Relaxed point defects in GaAs (F-43m)

Each is one defect in a periodic cell, named by the atoms that it adds and removes. Nearby atoms may have rearranged, and its site needn't be the most stable one. Unless it was free, the lattice is the bulk crystal's, which may come from another functional.

K in place of one Ga atom (As27Ga26K, charge -2), relaxed in r2SCAN:
54
Lattice="-8.4997 0 8.4997 0 8.4997 8.4997 -8.4997 8.4997 0" pbc="T T T"
Ga -8.48 5.601 2.916
Ga -11.434 8.501 2.95
As -4.209 4.281 4.177
As -7.029 7.148 4.172
As -9.855 9.953 4.172
Ga -2.79 2.856 5.601
Ga -5.635 5.706 5.598
Ga -8.47 8.523 5.619
As -7.043 4.262 7.016
As -9.887 7.101 7.045
As -4.205 7.128 7.008
As -12.731 9.944 7.019
As -9.877 12.792 7.015
As -7.056 9.943 7.057
Ga -2.836 5.67 8.439
Ga -5.632 2.861 8.453
Ga -8.456 5.669 8.451
Ga -11.318 8.534 8.452
Ga -5.622 8.51 8.467
Ga -8.487 11.377 8.468
K -9.008 16.632 9.351
As -15.469 10.007 9.844
As -12.762 12.74 9.829
As -9.873 4.236 9.852
As -12.745 7.114 9.855
As -7.047 7.093 9.886
As -9.901 9.95 9.887
As -4.193 9.927 9.88
As -7.064 12.8 9.881
As -10.689 14.801 10.695
Ga -11.285 5.697 11.236
Ga -8.474 8.521 11.302
Ga -14.114 8.622 11.254
Ga -5.644 11.348 11.276
Ga -16.866 11.364 11.253
Ga -11.319 11.384 11.319
Ga -14.126 14.168 11.325
As -9.895 7.096 12.706
As -12.704 9.941 12.73
As -7.053 9.938 12.723
As -15.571 12.794 12.74
As -9.863 12.677 12.841
As -12.853 15.623 12.871
Ga -11.256 8.592 14.132
Ga -14.131 11.369 14.13
Ga -8.408 5.752 14.159
Ga -8.502 11.264 14.214
Ga -11.337 14.155 14.158
Ga -5.767 8.488 14.252
As -9.802 9.817 15.589
As -12.745 12.76 15.598
As -15.722 15.717 15.657
Ga -11.246 11.29 16.86
Ga -14.21 14.257 16.871

K in place of one Ga atom (As27Ga26K), loosely relaxed in r2SCAN:
54
Lattice="-8.4997 0 8.4997 0 8.4997 8.4997 -8.4997 8.4997 0" pbc="T T T"
K -8.477 8.521 1.305
As -7.133 7.14 4.046
As -9.859 9.867 4.045
As -4.25 4.251 4.141
Ga -2.788 2.789 5.466
Ga -5.711 5.713 5.467
Ga -8.496 8.503 5.585
As -7.105 4.335 6.947
As -12.657 9.878 6.94
As -9.891 7.097 7.029
As -4.341 7.105 6.954
As -7.104 9.906 7.032
As -9.91 12.667 6.959
Ga -5.603 2.88 8.123
Ga -2.935 5.579 8.169
Ga -8.475 5.693 8.47
Ga -11.3 8.512 8.468
Ga -5.697 8.487 8.468
Ga -8.525 11.309 8.469
As -9.901 4.263 9.843
As -12.735 7.096 9.843
As -4.265 9.907 9.843
As -7.097 12.737 9.842
As -7.083 7.086 9.914
As -9.917 9.915 9.913
As -12.777 12.723 10.056
As -14.907 10.593 10.193
As -10.543 14.956 10.161
Ga -8.414 3.032 11.326
Ga -11.314 5.684 11.265
Ga -3.014 8.422 11.318
Ga -8.5 8.501 11.336
Ga -13.968 8.582 11.33
Ga -5.686 11.317 11.264
Ga -8.582 13.984 11.315
Ga -5.709 5.71 11.41
Ga -11.291 11.291 11.41
As -9.922 7.081 12.733
As -7.08 9.921 12.731
As -12.654 9.905 12.879
As -9.902 12.665 12.861
As -15.6 12.848 12.877
As -12.832 15.594 12.863
Ga -8.481 5.791 14.249
Ga -11.208 8.526 14.248
Ga -5.789 8.461 14.23
Ga -8.532 11.215 14.233
Ga -14.15 11.355 14.179
Ga -11.348 14.147 14.176
As -12.748 12.751 15.613
As -9.721 9.729 15.733
As -15.773 15.776 15.733
Ga -11.256 11.254 16.875
Ga -14.244 14.245 16.874

K in place of one Ga atom (As27Ga26K, charge -1, atomic moments summing to 0.7 μB), relaxed in r2SCAN:
54
Lattice="-8.4997 0 8.4997 0 8.4997 8.4997 -8.4997 8.4997 0" pbc="T T T"
K -8.74 8.304 1.141
As -7.092 7.131 4.118
As -9.868 9.905 4.119
As -4.229 4.268 4.156
Ga -2.796 2.828 5.543
Ga -5.671 5.703 5.54
Ga -8.49 8.508 5.607
As -7.058 4.286 6.996
As -9.9 7.093 7.036
As -4.266 7.136 6.963
As -12.707 9.934 6.995
As -7.077 9.926 7.039
As -9.871 12.739 6.969
Ga -2.825 5.686 8.27
Ga -5.523 2.97 8.357
Ga -8.466 5.677 8.453
Ga -11.316 8.527 8.453
Ga -5.656 8.501 8.465
Ga -8.503 11.347 8.465
As -9.894 4.247 9.841
As -12.744 7.098 9.842
As -7.065 7.091 9.894
As -9.908 9.933 9.895
As -4.231 9.919 9.866
As -12.681 12.82 9.9
As -7.079 12.767 9.864
As -15.249 10.243 9.952
As -10.625 14.872 10.448
Ga -11.299 5.693 11.244
Ga -8.4 2.924 11.272
Ga -5.663 5.684 11.348
Ga -8.486 8.512 11.318
Ga -14.073 8.588 11.27
Ga -11.314 11.337 11.346
Ga -5.67 11.329 11.278
Ga -3.004 8.471 11.413
Ga -8.526 14.003 11.401
As -9.906 7.089 12.716
As -7.07 9.927 12.74
As -12.702 9.921 12.772
As -15.581 12.802 12.776
As -9.888 12.641 12.873
As -12.866 15.608 12.883
Ga -14.139 11.362 14.143
Ga -8.419 5.77 14.18
Ga -11.234 8.58 14.167
Ga -11.352 14.144 14.166
Ga -5.792 8.482 14.271
Ga -8.515 11.216 14.259
As -12.751 12.748 15.609
As -9.772 9.746 15.685
As -15.761 15.736 15.708
Ga -11.252 11.268 16.864
Ga -14.23 14.249 16.866
